Relaxed structures from a DFT study of Ag at the coincidence interface of Cu(111) with C-terminated 3C-SiC(-1-1-1)

They can include metastable forms and reference structures, such as a clean host or a free molecule. Learned potentials proposed many of the starting structures, and made any amorphous part.

A periodic cell (AgC36Cu90Si36), relaxed in r2SCAN with the first 31 atoms held:
163
Lattice="8.8487 2.1895 0 -6.3205 6.5684 0 0 0 24.6943" pbc="T T T"
C 0.001 0.001 20.831
C 5.888 1.471 20.833
C -2.095 2.19 20.832
C 0.859 2.926 20.833
C 3.794 3.65 20.831
C -1.263 5.11 20.837
C 1.683 5.849 20.832
C 4.634 6.554 20.833
C -3.376 7.291 20.832
Si -0.4 1.711 21.481
Si 2.542 2.426 21.503
Si 5.48 3.178 21.503
Si -2.523 3.886 21.495
Si 0.427 4.63 21.495
Si 3.36 5.346 21.503
Si -4.638 6.063 21.481
Si -1.692 6.813 21.495
Si 1.25 7.556 21.481
Cu 0.001 0.001 23.526
Cu -1.202 2.199 23.702
Cu 1.297 2.203 23.661
Cu 3.759 2.185 23.695
Cu 6.296 2.212 23.661
Cu 2.542 4.413 23.695
Cu 5.08 4.353 23.695
Cu -3.814 6.512 23.702
Cu 3.789 6.536 23.661
Cu 1.228 6.618 23.702
Cu -2.509 4.327 23.794
Cu 0.038 4.422 23.794
Cu -1.317 6.581 23.794
Cu 0.017 1.448 1.047
Cu -5.072 5.823 1.047
Cu 2.538 1.443 1.085
Cu 5.059 1.478 1.108
Cu -1.25 3.643 1.115
Cu 1.282 3.633 1.105
Cu 3.793 3.645 1.103
Cu 6.327 3.66 1.087
Cu -2.537 5.825 1.116
Cu -0.004 5.849 1.117
Cu 2.512 5.832 1.087
Cu 5.038 5.826 1.105
Cu 1.262 8.043 1.051
Cu 1.266 0.713 3.124
Cu 0.011 2.901 3.145
Cu 7.593 2.915 3.13
Cu -3.804 5.096 3.147
Cu 2.524 7.292 3.13
Cu -2.526 2.915 3.154
Cu 2.539 2.9 3.152
Cu 5.066 2.923 3.155
Cu -1.262 5.102 3.161
Cu 1.265 5.096 3.155
Cu 3.782 5.097 3.154
Cu -2.521 7.291 3.154
Cu 0.007 7.302 3.152
Cu -1.257 2.176 5.205
Cu 1.271 2.167 5.199
Cu 3.809 2.175 5.206
Cu 6.33 2.183 5.21
Cu -2.53 4.37 5.206
Cu -0.004 4.363 5.204
Cu 2.529 4.357 5.209
Cu 5.064 4.376 5.206
Cu -3.79 6.548 5.195
Cu -1.256 6.559 5.212
Cu 1.269 6.553 5.21
Cu 3.786 6.551 5.206
Cu 2.532 8.743 5.199
Cu 2.543 1.417 7.234
Cu 1.241 3.632 7.241
Cu 3.826 3.645 7.243
Cu 0.007 1.439 7.264
Cu 5.072 1.447 7.28
Cu -1.273 3.632 7.272
Cu 6.332 3.639 7.271
Cu -5.054 5.813 7.256
Cu -2.516 5.823 7.27
Cu 0.003 5.818 7.272
Cu 2.53 5.804 7.275
Cu 5.059 5.833 7.27
Cu 1.275 8.007 7.264
Cu 1.243 0.668 9.328
Cu -2.558 2.915 9.349
Cu -0.071 2.875 9.344
Cu 7.589 2.884 9.334
Cu -3.773 5.122 9.336
Cu -1.255 5.073 9.348
Cu 1.243 5.1 9.35
Cu 0.037 7.26 9.339
Cu 2.542 7.268 9.333
Ag 2.548 2.892 9.391
Cu 5.127 2.899 9.357
Cu 3.818 5.141 9.356
Cu -2.452 7.245 9.355
Cu 6.317 2.046 11.393
Cu -1.406 2.126 11.385
Cu 1.127 2.194 11.443
Cu -0.047 4.313 11.437
Cu -2.525 4.411 11.437
Cu -1.198 6.487 11.438
Cu 1.354 6.471 11.385
Cu 3.9 6.606 11.393
Cu -3.761 6.664 11.377
Cu 2.522 8.729 11.357
Cu 5.028 4.323 11.463
Cu 3.812 2.149 11.578
Cu 2.547 4.39 11.561
C -1.259 5.116 13.235
C 0.005 0.01 13.337
C 2.963 0.759 13.286
C 0.831 2.936 13.305
C 3.798 3.657 13.258
C -4.194 4.4 13.289
C 6.73 4.386 13.293
C 1.704 5.828 13.293
C -0.415 8.02 13.296
Si -0.429 1.708 13.891
Si 2.52 2.45 13.895
Si 5.484 3.16 13.886
Si -2.52 3.898 13.896
Si 0.424 4.636 13.9
Si 3.393 5.369 13.889
Si -4.627 6.102 13.882
Si -1.684 6.817 13.897
Si 1.278 7.542 13.883
C -0.423 1.712 15.8
C 2.531 2.444 15.795
C 5.478 3.165 15.79
C -2.521 3.902 15.796
C 0.42 4.631 15.798
C 3.381 5.357 15.791
C -4.624 6.092 15.794
C -1.681 6.813 15.796
C 1.268 7.54 15.795
Si 1.265 1.224 16.414
Si 4.215 1.95 16.416
Si 7.166 2.678 16.413
Si -0.839 3.411 16.424
Si 2.111 4.146 16.417
Si 5.064 4.869 16.416
Si -2.946 5.601 16.423
Si 0.004 6.332 16.424
Si 2.957 7.063 16.412
C 1.267 1.221 18.311
C 4.212 1.948 18.312
C 7.165 2.678 18.31
C -0.836 3.411 18.317
C 2.111 4.144 18.311
C 5.063 4.866 18.311
C -2.947 5.595 18.316
C -0.001 6.332 18.317
C 2.954 7.059 18.309
Si 0.003 0.003 18.929
Si 5.898 1.467 18.939
Si -2.098 2.193 18.938
Si 0.851 2.924 18.938
Si 3.795 3.652 18.937
Si -1.262 5.112 18.946
Si 1.685 5.848 18.938
Si 4.636 6.566 18.938
Si -3.371 7.296 18.938

A periodic cell (AgC36Cu90Si36), relaxed in r2SCAN with the first 31 atoms held:
163
Lattice="8.8487 2.1895 0 -6.3205 6.5684 0 0 0 24.6943" pbc="T T T"
C 0.001 0.001 20.831
C 5.888 1.471 20.833
C -2.095 2.19 20.832
C 0.859 2.926 20.833
C 3.794 3.65 20.831
C -1.263 5.11 20.837
C 1.683 5.849 20.832
C 4.634 6.554 20.833
C -3.376 7.291 20.832
Si -0.4 1.711 21.481
Si 2.542 2.426 21.503
Si 5.48 3.178 21.503
Si -2.523 3.886 21.495
Si 0.427 4.63 21.495
Si 3.36 5.346 21.503
Si -4.638 6.063 21.481
Si -1.692 6.813 21.495
Si 1.25 7.556 21.481
Cu 0.001 0.001 23.526
Cu -1.202 2.199 23.702
Cu 1.297 2.203 23.661
Cu 3.759 2.185 23.695
Cu 6.296 2.212 23.661
Cu 2.542 4.413 23.695
Cu 5.08 4.353 23.695
Cu -3.814 6.512 23.702
Cu 3.789 6.536 23.661
Cu 1.228 6.618 23.702
Cu -2.509 4.327 23.794
Cu 0.038 4.422 23.794
Cu -1.317 6.581 23.794
Cu 0.028 1.448 1.045
Cu -5.062 5.822 1.048
Cu 1.273 8.042 1.047
Cu 2.549 1.443 1.085
Cu 5.069 1.477 1.105
Cu -1.242 3.641 1.115
Cu 1.291 3.633 1.105
Cu 3.802 3.646 1.105
Cu 6.336 3.66 1.085
Cu -2.528 5.824 1.116
Cu 0.006 5.847 1.117
Cu 2.522 5.831 1.089
Cu 5.045 5.825 1.107
Cu 1.286 0.714 3.123
Cu 0.028 2.9 3.144
Cu 7.615 2.913 3.121
Cu -3.786 5.095 3.148
Cu 0.028 7.299 3.145
Cu 2.543 7.291 3.13
Cu -2.513 2.909 3.154
Cu 2.558 2.9 3.154
Cu 5.084 2.921 3.153
Cu -1.244 5.096 3.159
Cu 1.283 5.093 3.159
Cu 3.799 5.096 3.162
Cu -2.501 7.29 3.152
Cu -1.235 2.172 5.199
Cu 1.294 2.171 5.197
Cu 3.835 2.174 5.205
Cu 6.368 2.183 5.192
Cu -2.505 4.357 5.2
Cu 0.026 4.357 5.213
Cu 2.554 4.353 5.223
Cu 5.079 4.364 5.216
Cu -6.282 6.553 5.194
Cu -3.76 6.553 5.195
Cu -1.223 6.55 5.199
Cu 1.297 6.55 5.21
Cu 3.814 6.552 5.212
Cu 2.553 1.453 7.233
Cu 5.142 1.454 7.229
Cu -2.479 5.795 7.234
Cu 0.032 1.436 7.255
Cu -1.233 3.62 7.271
Cu 1.291 3.622 7.276
Cu 3.829 3.618 7.288
Cu 6.359 3.635 7.267
Cu -5.006 5.822 7.262
Cu 0.046 5.811 7.277
Cu 2.569 5.806 7.277
Cu 5.086 5.812 7.273
Cu 1.326 8.006 7.256
Cu 1.267 0.708 9.334
Cu -2.5 2.912 9.349
Cu 0.021 2.866 9.336
Cu 7.619 2.886 9.328
Cu -3.754 5.066 9.333
Cu 0.145 7.247 9.337
Cu 2.605 7.264 9.334
Cu 2.548 2.929 9.361
Cu 5.135 2.954 9.357
Cu -1.17 5.033 9.354
Cu 1.325 5.052 9.352
Cu 3.837 5.083 9.359
Ag -2.435 7.293 9.374
Cu 6.337 2.045 11.379
Cu -1.332 2.123 11.382
Cu 1.225 2.201 11.395
Cu 0.032 4.287 11.445
Cu -2.456 4.415 11.426
Cu 1.419 6.444 11.382
Cu -3.767 6.625 11.446
Cu 3.947 6.581 11.391
Cu 2.545 8.723 11.356
Cu 2.624 4.349 11.473
Cu 5.11 4.335 11.484
Cu -1.11 6.466 11.501
Cu 3.812 2.183 11.565
C -1.266 5.119 13.244
C -0.005 0.01 13.336
C 2.952 0.759 13.309
C 0.821 2.936 13.28
C 3.789 3.656 13.25
C -4.204 4.401 13.297
C 6.719 4.387 13.278
C 1.693 5.833 13.297
C -0.425 8.017 13.287
Si -0.436 1.71 13.881
Si 2.508 2.454 13.89
Si 5.475 3.157 13.88
Si -2.529 3.899 13.895
Si 0.42 4.636 13.9
Si 3.38 5.367 13.881
Si -4.641 6.101 13.895
Si -1.694 6.819 13.908
Si 1.268 7.543 13.883
C -0.43 1.714 15.793
C 2.523 2.447 15.792
C 5.472 3.166 15.785
C -2.526 3.902 15.794
C 0.415 4.63 15.798
C 3.375 5.357 15.788
C -4.632 6.092 15.802
C -1.686 6.814 15.802
C 1.261 7.542 15.796
Si 1.258 1.226 16.414
Si 4.208 1.952 16.415
Si 7.161 2.679 16.411
Si -0.844 3.412 16.423
Si 2.105 4.147 16.417
Si 5.058 4.87 16.413
Si -2.952 5.6 16.425
Si -0.001 6.332 16.425
Si 2.95 7.062 16.413
C 1.263 1.222 18.311
C 4.208 1.949 18.311
C 7.162 2.68 18.309
C -0.839 3.412 18.316
C 2.107 4.145 18.312
C 5.06 4.866 18.31
C -2.951 5.595 18.317
C -0.004 6.332 18.317
C 2.95 7.058 18.31
Si -0.001 0.004 18.929
Si 2.946 0.728 18.938
Si 5.895 1.468 18.938
Si -2.101 2.193 18.938
Si 0.848 2.925 18.938
Si 3.792 3.653 18.937
Si -1.264 5.112 18.946
Si 1.682 5.848 18.939
Si 4.633 6.566 18.938

A periodic cell (AgC36Cu90Si36), relaxed in r2SCAN with the first 31 atoms held:
163
Lattice="8.8487 2.1895 0 -6.3205 6.5684 0 0 0 24.6943" pbc="T T T"
C 0.001 0.001 20.831
C 5.888 1.471 20.833
C -2.095 2.19 20.832
C 0.859 2.926 20.833
C 3.794 3.65 20.831
C -1.263 5.11 20.837
C 1.683 5.849 20.832
C 4.634 6.554 20.833
C -3.376 7.291 20.832
Si -0.4 1.711 21.481
Si 2.542 2.426 21.503
Si 5.48 3.178 21.503
Si -2.523 3.886 21.495
Si 0.427 4.63 21.495
Si 3.36 5.346 21.503
Si -4.638 6.063 21.481
Si -1.692 6.813 21.495
Si 1.25 7.556 21.481
Cu 0.001 0.001 23.526
Cu -1.202 2.199 23.702
Cu 1.297 2.203 23.661
Cu 3.759 2.185 23.695
Cu 6.296 2.212 23.661
Cu 2.542 4.413 23.695
Cu 5.08 4.353 23.695
Cu -3.814 6.512 23.702
Cu 3.789 6.536 23.661
Cu 1.228 6.618 23.702
Cu -2.509 4.327 23.794
Cu 0.038 4.422 23.794
Cu -1.317 6.581 23.794
Cu 0.019 1.453 1.046
Cu -5.069 5.83 1.046
Cu 1.265 8.048 1.046
Cu 2.542 1.45 1.086
Cu 5.061 1.485 1.107
Cu -1.248 3.648 1.115
Cu 1.285 3.637 1.106
Cu 3.795 3.652 1.108
Cu 6.328 3.667 1.087
Cu -2.534 5.831 1.115
Cu 2.515 5.837 1.086
Cu 5.039 5.832 1.107
Cu -0.001 5.854 1.115
Cu 1.271 0.727 3.123
Cu 0.014 2.909 3.144
Cu 7.596 2.922 3.123
Cu -3.798 5.111 3.146
Cu 0.014 7.312 3.144
Cu 2.532 7.303 3.123
Cu -2.527 2.924 3.155
Cu 2.544 2.911 3.161
Cu 5.069 2.934 3.162
Cu -1.256 5.11 3.158
Cu 1.272 5.103 3.154
Cu 3.786 5.109 3.162
Cu -2.515 7.304 3.155
Cu -1.258 2.18 5.193
Cu 1.276 2.187 5.208
Cu 3.814 2.191 5.222
Cu 6.335 2.192 5.206
Cu -2.524 4.385 5.2
Cu 0.011 4.37 5.201
Cu 2.536 4.371 5.224
Cu 5.061 4.388 5.222
Cu -6.308 6.57 5.189
Cu -3.787 6.58 5.194
Cu -1.244 6.572 5.2
Cu 1.288 6.57 5.193
Cu 3.801 6.573 5.208
Cu -1.26 3.618 7.233
Cu 0.051 5.846 7.23
Cu -2.534 5.865 7.231
Cu 0.011 1.453 7.254
Cu 2.543 1.474 7.27
Cu 5.082 1.453 7.282
Cu 1.271 3.645 7.282
Cu 3.808 3.649 7.29
Cu 6.324 3.641 7.272
Cu -5.046 5.848 7.254
Cu 2.558 5.833 7.27
Cu 5.072 5.85 7.282
Cu 1.29 8.03 7.254
Cu 1.282 0.738 9.33
Cu 0.018 2.862 9.338
Cu 7.6 2.917 9.33
Cu -3.82 5.143 9.338
Cu 0.075 7.328 9.338
Cu 2.557 7.298 9.33
Cu -2.563 2.885 9.354
Cu 2.547 2.923 9.36
Cu 5.074 2.919 9.36
Ag -1.241 5.113 9.368
Cu 1.348 5.08 9.353
Cu 3.818 5.109 9.36
Cu -2.512 7.369 9.355
Cu -6.303 6.569 11.35
Cu 6.338 2.097 11.393
Cu -1.355 2.162 11.384
Cu 1.202 2.241 11.393
Cu 1.369 6.485 11.382
Cu 3.9 6.616 11.391
Cu -3.742 6.686 11.383
Cu 3.793 2.218 11.483
Cu -0.003 4.33 11.513
Cu -2.534 4.434 11.513
Cu 2.584 4.386 11.48
Cu 5.072 4.355 11.485
Cu -1.184 6.574 11.515
C 3.796 3.652 13.239
C 0.003 0.003 13.332
C 2.961 0.748 13.292
C 0.827 2.934 13.288
C -4.192 4.393 13.292
C 6.727 4.382 13.288
C -1.26 5.112 13.261
C 1.698 5.827 13.291
C -0.418 8.01 13.288
Si -0.428 1.703 13.883
Si 2.52 2.446 13.877
Si 5.478 3.151 13.876
Si -2.521 3.889 13.914
Si 0.428 4.632 13.915
Si 3.388 5.36 13.877
Si -4.63 6.095 13.883
Si -1.69 6.815 13.914
Si 1.275 7.538 13.883
C -0.425 1.71 15.795
C 2.529 2.442 15.785
C 5.476 3.161 15.784
C -2.522 3.898 15.805
C 0.42 4.627 15.806
C 3.38 5.353 15.785
C -4.626 6.088 15.795
C -1.682 6.811 15.805
C 1.266 7.538 15.795
Si 1.264 1.221 16.41
Si 4.212 1.95 16.416
Si 7.165 2.675 16.41
Si -0.839 3.407 16.428
Si 2.112 4.142 16.416
Si 5.061 4.864 16.416
Si -2.95 5.598 16.428
Si 0.004 6.33 16.428
Si 2.955 7.059 16.41
C 1.266 1.22 18.308
C 4.21 1.947 18.311
C 7.164 2.677 18.308
C -0.836 3.409 18.319
C 2.111 4.142 18.311
C 5.062 4.863 18.311
C -2.949 5.593 18.318
C -0.001 6.33 18.319
C 2.953 7.056 18.308
Si 0.002 0.002 18.928
Si 5.897 1.466 18.938
Si -2.099 2.191 18.938
Si 0.851 2.922 18.938
Si 3.794 3.651 18.938
Si -1.262 5.111 18.947
Si 1.685 5.846 18.938
Si 4.635 6.564 18.938
Si -3.373 7.295 18.938

A periodic cell (AgC36Cu90Si36), relaxed in r2SCAN with the first 31 atoms held:
163
Lattice="8.8487 2.1895 0 -6.3205 6.5684 0 0 0 24.6943" pbc="T T T"
C 0.001 0.001 20.831
C 5.888 1.471 20.833
C -2.095 2.19 20.832
C 0.859 2.926 20.833
C 3.794 3.65 20.831
C -1.263 5.11 20.837
C 1.683 5.849 20.832
C 4.634 6.554 20.833
C -3.376 7.291 20.832
Si -0.4 1.711 21.481
Si 2.542 2.426 21.503
Si 5.48 3.178 21.503
Si -2.523 3.886 21.495
Si 0.427 4.63 21.495
Si 3.36 5.346 21.503
Si -4.638 6.063 21.481
Si -1.692 6.813 21.495
Si 1.25 7.556 21.481
Cu 0.001 0.001 23.526
Cu -1.202 2.199 23.702
Cu 1.297 2.203 23.661
Cu 3.759 2.185 23.695
Cu 6.296 2.212 23.661
Cu 2.542 4.413 23.695
Cu 5.08 4.353 23.695
Cu -3.814 6.512 23.702
Cu 3.789 6.536 23.661
Cu 1.228 6.618 23.702
Cu -2.509 4.327 23.794
Cu 0.038 4.422 23.794
Cu -1.317 6.581 23.794
Cu 0.016 1.455 1.047
Cu -5.073 5.829 1.045
Cu 1.261 8.051 1.046
Cu 2.538 1.449 1.083
Cu 5.058 1.486 1.104
Cu -1.252 3.649 1.12
Cu 1.279 3.638 1.106
Cu 3.79 3.653 1.102
Cu 6.325 3.67 1.086
Cu -2.537 5.83 1.116
Cu 2.509 5.838 1.084
Cu 5.036 5.832 1.106
Cu -0.006 5.855 1.117
Cu 1.267 0.725 3.121
Cu 7.59 2.93 3.123
Cu -3.803 5.109 3.146
Cu 0.005 7.317 3.143
Cu 2.521 7.305 3.12
Cu -2.533 2.928 3.162
Cu 0.008 2.911 3.152
Cu 2.535 2.907 3.151
Cu 5.059 2.94 3.152
Cu -1.263 5.111 3.168
Cu 1.26 5.104 3.153
Cu 3.776 5.109 3.153
Cu -2.517 7.304 3.151
Cu 0.001 0.006 5.181
Cu -1.268 2.194 5.211
Cu 1.268 2.178 5.208
Cu 3.804 2.193 5.208
Cu 6.318 2.21 5.191
Cu -2.533 4.388 5.219
Cu -0.002 4.372 5.22
Cu 2.521 4.359 5.203
Cu 5.045 4.396 5.216
Cu -3.777 6.577 5.189
Cu -1.248 6.574 5.211
Cu 1.265 6.568 5.192
Cu 3.786 6.573 5.194
Cu 2.529 5.793 7.219
Cu -5.022 5.868 7.208
Cu 1.24 8.047 7.21
Cu -0.009 1.456 7.265
Cu 2.544 1.471 7.264
Cu 5.065 1.467 7.268
Cu 1.256 3.627 7.278
Cu 3.794 3.644 7.276
Cu -1.276 3.654 7.286
Cu 6.303 3.669 7.272
Cu 0.018 5.83 7.281
Cu -2.504 5.857 7.274
Cu 5.046 5.86 7.284
Cu 1.29 0.798 9.332
Cu -0.036 2.911 9.344
Cu 7.547 2.961 9.333
Cu -3.725 5.156 9.344
Cu -0.031 7.281 9.333
Ag 2.545 7.293 9.321
Cu -2.555 2.946 9.361
Cu 2.539 2.924 9.355
Cu 5.064 2.919 9.355
Cu 1.249 5.033 9.364
Cu -1.253 5.112 9.357
Cu 3.825 5.061 9.358
Cu -2.505 7.331 9.352
Cu 0.005 0.052 11.388
Cu 6.317 2.082 11.387
Cu -1.374 2.17 11.393
Cu 1.184 2.282 11.39
Cu -2.512 4.449 11.45
Cu -1.224 6.548 11.444
Cu 1.315 6.479 11.43
Cu 3.925 6.61 11.422
Cu -3.765 6.7 11.386
Cu 3.775 2.223 11.476
Cu -0.059 4.358 11.452
Cu 2.566 4.405 11.48
Cu 5.062 4.35 11.487
C 3.799 3.652 13.241
C -1.258 5.11 13.24
C 2.965 0.748 13.29
C 0.832 2.929 13.292
C -4.193 4.393 13.304
C 6.731 4.381 13.293
C 1.702 5.826 13.304
C -0.41 8.012 13.288
C 0.008 0.004 13.353
Si -0.425 1.705 13.89
Si 2.524 2.443 13.878
Si 5.483 3.151 13.878
Si -2.517 3.892 13.903
Si 0.428 4.627 13.903
Si 3.391 5.357 13.886
Si -4.625 6.096 13.891
Si -1.682 6.813 13.898
Si 1.278 7.539 13.893
C -0.423 1.711 15.8
C 2.532 2.441 15.786
C 5.478 3.161 15.786
C -2.519 3.898 15.8
C 0.421 4.626 15.8
C 3.382 5.351 15.79
C -4.623 6.088 15.8
C -1.679 6.809 15.796
C 1.268 7.537 15.801
Si 1.267 1.222 16.413
Si 4.215 1.947 16.413
Si 7.167 2.676 16.413
Si -0.838 3.408 16.428
Si 2.112 4.141 16.415
Si 5.064 4.865 16.415
Si -2.945 5.598 16.425
Si 0.005 6.328 16.426
Si 2.958 7.058 16.414
C 1.268 1.22 18.31
C 4.212 1.946 18.31
C 7.165 2.677 18.31
C -0.835 3.409 18.319
C 2.111 4.142 18.311
C 5.064 4.863 18.311
C -2.946 5.593 18.317
C 0 6.329 18.318
C 2.954 7.056 18.31
Si 0.003 0.002 18.928
Si 5.898 1.466 18.938
Si -2.098 2.191 18.939
Si 0.852 2.922 18.939
Si 3.795 3.65 18.937
Si -1.261 5.111 18.947
Si 1.686 5.845 18.938
Si 4.637 6.564 18.938
Si -3.371 7.295 18.938

A periodic cell (AgC36Cu90Si36), relaxed in r2SCAN with the first 31 atoms held:
163
Lattice="8.8487 2.1895 0 -6.3205 6.5684 0 0 0 24.6943" pbc="T T T"
C 0.001 0.001 20.831
C 5.888 1.471 20.833
C -2.095 2.19 20.832
C 0.859 2.926 20.833
C 3.794 3.65 20.831
C -1.263 5.11 20.837
C 1.683 5.849 20.832
C 4.634 6.554 20.833
C -3.376 7.291 20.832
Si -0.4 1.711 21.481
Si 2.542 2.426 21.503
Si 5.48 3.178 21.503
Si -2.523 3.886 21.495
Si 0.427 4.63 21.495
Si 3.36 5.346 21.503
Si -4.638 6.063 21.481
Si -1.692 6.813 21.495
Si 1.25 7.556 21.481
Cu 0.001 0.001 23.526
Cu -1.202 2.199 23.702
Cu 1.297 2.203 23.661
Cu 3.759 2.185 23.695
Cu 6.296 2.212 23.661
Cu 2.542 4.413 23.695
Cu 5.08 4.353 23.695
Cu -3.814 6.512 23.702
Cu 3.789 6.536 23.661
Cu 1.228 6.618 23.702
Cu -2.509 4.327 23.794
Cu 0.038 4.422 23.794
Cu -1.317 6.581 23.794
Cu 0.021 1.448 1.045
Cu -5.068 5.823 1.045
Cu 1.265 8.043 1.047
Cu 2.544 1.443 1.086
Cu 5.063 1.478 1.11
Cu -1.246 3.644 1.115
Cu 1.287 3.632 1.103
Cu 3.798 3.646 1.104
Cu 6.33 3.662 1.087
Cu -2.532 5.826 1.117
Cu 0.001 5.85 1.117
Cu 2.517 5.831 1.084
Cu 5.042 5.828 1.105
Cu 1.274 0.714 3.122
Cu 0.019 2.9 3.141
Cu 7.598 2.914 3.123
Cu -3.797 5.103 3.145
Cu 2.53 7.29 3.122
Cu -2.522 2.918 3.153
Cu 2.55 2.9 3.153
Cu 5.072 2.925 3.162
Cu -1.253 5.103 3.16
Cu 1.275 5.094 3.151
Cu 3.793 5.1 3.153
Cu -2.512 7.293 3.162
Cu 0.014 7.303 3.153
Cu -1.254 2.175 5.192
Cu 1.286 2.167 5.194
Cu 3.82 2.178 5.223
Cu 6.341 2.183 5.212
Cu -2.527 4.381 5.198
Cu 0.014 4.359 5.199
Cu 2.552 4.36 5.204
Cu 5.071 4.377 5.218
Cu 1.279 6.547 5.204
Cu -3.78 6.564 5.206
Cu -1.242 6.557 5.217
Cu 3.799 6.558 5.2
Cu 2.541 8.735 5.181
Cu 0.016 1.406 7.213
Cu 1.31 3.637 7.228
Cu -1.287 3.651 7.226
Cu 5.091 1.443 7.285
Cu 2.554 1.454 7.278
Cu 3.826 3.634 7.284
Cu 6.34 3.637 7.28
Cu -5.035 5.821 7.253
Cu -2.511 5.844 7.274
Cu 0.024 5.802 7.278
Cu 2.554 5.815 7.263
Cu 5.064 5.834 7.271
Cu 1.286 7.992 7.256
Cu 1.321 0.673 9.332
Cu 7.574 2.834 9.331
Ag -0.006 2.888 9.34
Cu -3.757 5.115 9.335
Cu 1.326 5.102 9.348
Cu 0.049 7.249 9.34
Cu 2.575 7.274 9.331
Cu -2.591 2.909 9.358
Cu 2.605 2.897 9.366
Cu 5.089 2.896 9.363
Cu -1.264 5.136 9.354
Cu 3.808 5.095 9.353
Cu -2.473 7.306 9.361
Cu 6.328 2.046 11.391
Cu -1.388 2.105 11.416
Cu -2.486 4.407 11.434
Cu -6.297 6.549 11.351
Cu -1.183 6.506 11.447
Cu 1.388 6.472 11.387
Cu -3.729 6.648 11.391
Cu 3.929 6.596 11.384
Cu 1.237 2.202 11.457
Cu 3.806 2.174 11.5
Cu -0.007 4.343 11.505
Cu 5.054 4.328 11.481
Cu 2.582 4.361 11.472
C 3.796 3.656 13.244
C -1.259 5.114 13.243
C 0.001 0.011 13.335
C 2.958 0.754 13.29
C 0.829 2.937 13.307
C -4.198 4.398 13.289
C 6.726 4.385 13.301
C 1.696 5.832 13.296
C -0.419 8.018 13.292
Si -0.429 1.708 13.894
Si 2.522 2.45 13.888
Si 5.478 3.155 13.883
Si -2.525 3.898 13.9
Si 0.426 4.638 13.915
Si 3.386 5.364 13.878
Si -4.633 6.099 13.883
Si -1.687 6.817 13.898
Si 1.273 7.544 13.883
C -0.425 1.713 15.802
C 2.53 2.444 15.791
C 5.474 3.164 15.789
C -2.523 3.902 15.798
C 0.419 4.63 15.806
C 3.378 5.356 15.786
C -4.628 6.091 15.795
C -1.683 6.812 15.796
C 1.265 7.541 15.796
Si 1.264 1.224 16.414
Si 4.212 1.949 16.416
Si 7.164 2.678 16.413
Si -0.842 3.411 16.427
Si 2.111 4.145 16.417
Si 5.061 4.869 16.414
Si -2.949 5.601 16.424
Si 0.001 6.333 16.426
Si 2.954 7.061 16.411
C 1.266 1.221 18.31
C 4.211 1.948 18.312
C 7.163 2.679 18.31
C -0.837 3.411 18.318
C 2.11 4.144 18.312
C 5.062 4.865 18.31
C -2.949 5.595 18.316
C -0.002 6.332 18.318
C 2.952 7.058 18.308
Si 0.002 0.003 18.929
Si 5.897 1.467 18.939
Si -2.099 2.192 18.938
Si 0.85 2.924 18.938
Si 3.794 3.652 18.937
Si -1.263 5.112 18.947
Si 1.684 5.847 18.938
Si 4.635 6.566 18.938
Si -3.372 7.296 18.938
